Crystal record: SrCoS2O8 (C2/m)

This crystal was modelled from BaCoS2O8 (C2/m; itself a constructed crystal) by replacing Ba by Sr.

Our DFT code relaxed the cell in HSE06, with our DFT code's soft PAW datasets, plane waves to 420 eV, Gaussian smearing of 0.02 eV. That geometry also served for PBEsol+SOC (VASP). A copy was also relaxed with r2SCAN (our DFT code).

Computing times, on virtual CPUs of a shared AMD EPYC server
Method | k-points | One run
HSE06 (our DFT code) | 5×5×3 | 81 s on 2 CPUs
r2SCAN (our DFT code) | 5×5×3 | 85 s on 1 CPU
PBEsol+SOC (VASP) | 5×5×3 | not given
r2SCAN+rVV10 (our DFT code) | 5×5×3 | 44 s on 1 CPU
MGGAC (VASP) | 5×5×3 | not given
HISS (our DFT code) | 3×3×2 | 87 s on 1 CPU
PBEsol+DMFT (w2dynamics) | 8×8×4 | not given
One run is the wall time to compute the 12-atom cell from scratch, at fixed geometry with those k-points, plus any analysis of its bands, orbitals and charges, which differs between methods. Semilocal runs correct the energies, forces and stresses of HISS (our DFT code) for a coarse k-mesh, and a single run's time leaves them out. DMFT's k-points and times are for primitive cells, which can have fewer atoms, and one run covers its bands and all the iterations of its loop.

The formation energy's elemental references include the S8 molecule. Bulk SrCoS2O8 was computed with parallel spins. At its relaxed geometry under PBEsol, the lower of two antiparallel starts ends within 15 meV per magnetic atom, so the true order is left open.

The crystal is monoclinic (C2/m). Its primitive cell in extended XYZ format, in Å:
12
Lattice="4.0944 -2.6106 0.0074 4.0944 2.6106 0.0074 -0.5236 0 7.4718" pbc="T T T"
O 1.673 0 4.288
O 5.993 0 3.198
O 1.959 0 6.721
O 5.706 0 0.766
O 4.203 -1.211 2.162
O 3.462 1.211 5.324
O 3.462 -1.211 5.324
O 4.203 1.211 2.162
S 2.607 0 5.398
S 5.058 0 2.088
Co -0.262 0 3.736
Sr 0 0 0

At 0 K, HSE06 finds it unstable, with imaginary vibration at the zone centre (down to 78i cm⁻¹).

Band gap (eV): HSE06 gives 4.92, r2SCAN gives 1.78, PBEsol+SOC gives 0.33
Formation energy (eV/atom): HSE06 gives −1.931, r2SCAN gives −1.911
Spin moment per atom (μB): HSE06 gives 0.25, r2SCAN gives 0.25, PBEsol+SOC gives 0.25
Volume per atom (Å³): HSE06 gives 13.31, r2SCAN gives 13.00

The hybrid HISS in our DFT code disagrees on the band gap, giving 6.51 eV. The Bethe-Salpeter method HSE06+BSE in the program VASP has no result, as its attraction between an electron and a hole came out nearly as large as the gap, or larger. Dynamical mean-field theory (PBEsol+DMFT in w2dynamics; U = 8.1 eV and J = 0.88 eV on Co d; a static U of 8 eV on O p and 3 eV on S p) describes the paramagnet at 600 K. Such results depend on U and J, and a gap is typically 0.6 eV off. The paramagnet is an insulator, whose states are 94% Co d just below the gap and 93% just above. It has a gap of about 5.3 eV and unscreened d moments of up to 2.9 μB.